Relaxed crystal structures

DyFe2Al10 (Cmcm), relaxed in r2SCAN:
{"group": "Cmcm", "cell": {"a": 8.874, "b": 10.069, "c": 8.892}, "sites": [["Dy", "4c", 0, 0.1251, 0.25], ["Fe", "8d", 0.25, 0.25, 0], ["Al", "8e", 0.2274, 0, 0], ["Al", "8f", 0, 0.1596, 0.5972], ["Al", "8f", 0, 0.3756, 0.0511], ["Al", "8g", 0.1505, 0.6288, 0.25], ["Al", "8g", 0.2278, 0.36, 0.25]]}

DyFe4Si2 (Pnnm), relaxed in r2SCAN:
{"group": "Pnnm", "cell": {"a": 6.508, "b": 7.611, "c": 4.001}, "sites": [["Dy", "2a", 0, 0, 0], ["Fe", "4g", 0.1475, 0.3769, 0], ["Fe", "4g", 0.443, 0.1517, 0], ["Si", "4g", 0.2456, 0.6843, 0]]}

DyFe4Si2 (Pnnm), no spin, relaxed in r2SCAN:
{"group": "Pnnm", "cell": {"a": 6.799, "b": 7.24, "c": 3.672}, "sites": [["Dy", "2a", 0, 0, 0], ["Fe", "4g", 0.1461, 0.407, 0], ["Fe", "4g", 0.4336, 0.1472, 0], ["Si", "4g", 0.2649, 0.706, 0]]}

DyFe4Al8 (I4/mmm), relaxed in r2SCAN:
{"group": "I4/mmm", "cell": {"a": 8.702, "c": 4.986}, "sites": [["Dy", "2a", 0, 0, 0], ["Fe", "8f", 0.25, 0.25, 0.25], ["Al", "8i", 0.342, 0, 0], ["Al", "8j", 0.2779, 0.5, 0]]}

DyFe6Ga6 (Immm), relaxed in r2SCAN:
{"group": "Immm", "cell": {"a": 5.001, "b": 8.546, "c": 8.615}, "sites": [["Dy", "2a", 0, 0, 0], ["Fe", "4h", 0, 0.2578, 0.5], ["Fe", "8k", 0.25, 0.25, 0.25], ["Ga", "4g", 0, 0.3331, 0], ["Ga", "4i", 0, 0, 0.3455], ["Ga", "4j", 0.5, 0, 0.1874]]}

DyFe2Al (P-3m1), relaxed in r2SCAN:
{"group": "P-3m1", "cell": {"a": 5.298, "c": 16.468}, "sites": [["Dy", "2d", "1/3", "2/3", 0.0322], ["Dy", "2d", "1/3", "2/3", 0.2589], ["Dy", "2d", "1/3", "2/3", 0.4654], ["Fe", "1a", 0, 0, 0], ["Fe", "1b", 0, 0, 0.5], ["Fe", "2c", 0, 0, 0.2614], ["Fe", "2d", "1/3", "2/3", 0.7386], ["Fe", "6i", 0.1653, 0.8347, 0.625], ["Al", "6i", 0.1654, 0.8346, 0.8654]]}

DyFe5Al7 (Imm2), relaxed in r2SCAN:
{"group": "Imm2", "cell": {"a": 4.977, "b": 8.689, "c": 8.692}, "sites": [["Dy", "2a", 0, 0, 0], ["Fe", "2b", 0, 0.5, 0.2688], ["Fe", "8e", 0.25, 0.2498, 0.756], ["Al", "2a", 0, 0, 0.3452], ["Al", "2a", 0, 0, 0.665], ["Al", "2b", 0, 0.5, 0.7311], ["Al", "4d", 0, 0.2889, 0.5009], ["Al", "4d", 0, 0.3436, 0.0111]]}

DyRe2Fe10 (Immm), relaxed in r2SCAN:
{"group": "Immm", "cell": {"a": 4.78, "b": 8.375, "c": 8.677}, "sites": [["Dy", "2a", 0, 0, 0], ["Re", "4i", 0, 0, 0.362], ["Fe", "4g", 0, 0.3567, 0], ["Fe", "4h", 0, 0.2954, 0.5], ["Fe", "4j", 0.5, 0, 0.2321], ["Fe", "8k", 0.25, 0.25, 0.25]]}

Dy2Fe12Al5 (R3m), relaxed in r2SCAN:
{"group": "R3m", "cell": {"a": 8.595, "c": 12.828}, "sites": [["Dy", "3a", 0, 0, 0], ["Dy", "3a", 0, 0, 0.3202], ["Fe", "9b", 0.1632, 0.8368, 0.8434], ["Fe", "9b", 0.1703, 0.8297, 0.5011], ["Fe", "18c", 0.0003, 0.2878, 0.6658], ["Al", "3a", 0, 0, 0.564], ["Al", "3a", 0, 0, 0.7653], ["Al", "9b", 0.1656, 0.8344, 0.151]]}

Dy2FeCo3 (R-3m), relaxed in r2SCAN:
{"group": "R-3m", "cell": {"a": 5.189, "c": 11.949}, "sites": [["Dy", "6c", 0, 0, 0.3728], ["Fe", "3a", 0, 0, 0], ["Co", "9d", 0.5, 0, 0.5]]}
